Relaxed point defects in Zn2GeO4 (R-3)

Each is one defect in a periodic cell, named by the atoms that it adds and removes. Nearby atoms may have rearranged, and its site needn't be the most stable one. Unless it was free, the lattice is the bulk crystal's, which may come from another functional.

One interstitial Cu atom (CuGe12O48Zn24), relaxed in r2SCAN with the lattice free:
85
Lattice="-7.1185 4.1685 -6.3532 7.0893 4.0998 -6.3651 0.0159 -0.0196 -19.0901" pbc="T T T"
O -2.211 6.846 -29.438
Zn -1.69 5.872 -27.857
Zn 1.167 5.339 -26.247
Cu 0.066 7.678 -26.184
O -1.769 6.902 -26.091
O -2.381 4.271 -24.754
Zn -4.294 3.888 -24.643
O 0.114 5.449 -24.603
Ge -1.611 5.832 -24.62
O 4.735 5.117 -24.544
O -2.05 6.712 -23.175
O -4.79 2.876 -23.066
Ge 4.223 4.304 -23.076
O 2.484 4.09 -23.039
Zn 1.227 5.559 -23.016
O -0.275 2.623 -22.931
O 4.761 5.149 -21.625
Ge -1.276 2.656 -21.482
Zn -4.278 3.864 -21.484
O -2.348 4.05 -21.499
Zn -1.675 5.882 -21.438
O 0.269 5.608 -21.326
O -0.321 2.601 -20.011
Zn 1.609 2.313 -19.898
O 2.287 4.141 -19.86
Zn 4.189 4.453 -19.894
Ge 1.225 5.545 -19.857
O -2.254 6.865 -19.871
O -5.079 3.228 -19.739
O -2.553 4.073 -18.407
O 0.223 5.588 -18.412
Zn -1.241 2.633 -18.288
Ge -4.292 3.942 -18.27
O 4.769 5.344 -18.277
Zn -1.738 5.864 -18.288
O 2.073 1.528 -18.173
O -4.789 3.101 -16.818
Ge 1.642 2.404 -16.712
O -0.101 2.67 -16.722
O 2.36 4.002 -16.689
Zn 4.269 4.348 -16.691
Zn 1.181 5.556 -16.699
O -2.122 6.715 -16.565
O 2.078 1.51 -15.253
O -2.373 4.208 -15.154
Zn -1.183 2.663 -15.11
Zn -4.282 3.851 -15.081
O 0.074 5.545 -15.109
Ge -1.666 5.815 -15.121
O 4.758 5.139 -14.98
O -2.07 6.68 -13.649
Zn 1.708 2.368 -13.522
O -4.774 2.835 -13.502
O 2.475 4.148 -13.506
Ge 4.219 4.34 -13.514
Zn 1.197 5.609 -13.532
O -0.263 2.543 -13.38
O 4.757 5.186 -12.066
O -2.307 4.049 -11.955
O 2.228 1.425 -11.894
Ge -1.252 2.649 -11.92
Zn -4.242 3.815 -11.909
Zn -1.656 5.878 -11.921
O 0.286 5.615 -11.808
O -0.302 2.606 -10.448
Zn 4.255 4.378 -10.352
Zn 1.641 2.356 -10.302
O 2.316 4.174 -10.309
Ge 1.254 5.564 -10.348
O -4.756 3.058 -10.181
O 0.253 5.579 -8.888
Zn -1.216 2.651 -8.727
Ge -4.234 3.913 -8.734
O -2.489 4.129 -8.732
O 4.747 5.359 -8.748
O 2.044 1.477 -8.607
O -4.774 3.117 -7.269
O -0.073 2.719 -7.151
Zn 4.318 4.317 -7.176
Ge 1.655 2.343 -7.136
O 2.408 3.935 -7.124
O 2.071 1.451 -5.681
Zn -1.215 2.714 -5.57
Zn 1.661 2.332 -3.976
O 2.229 1.384 -2.376
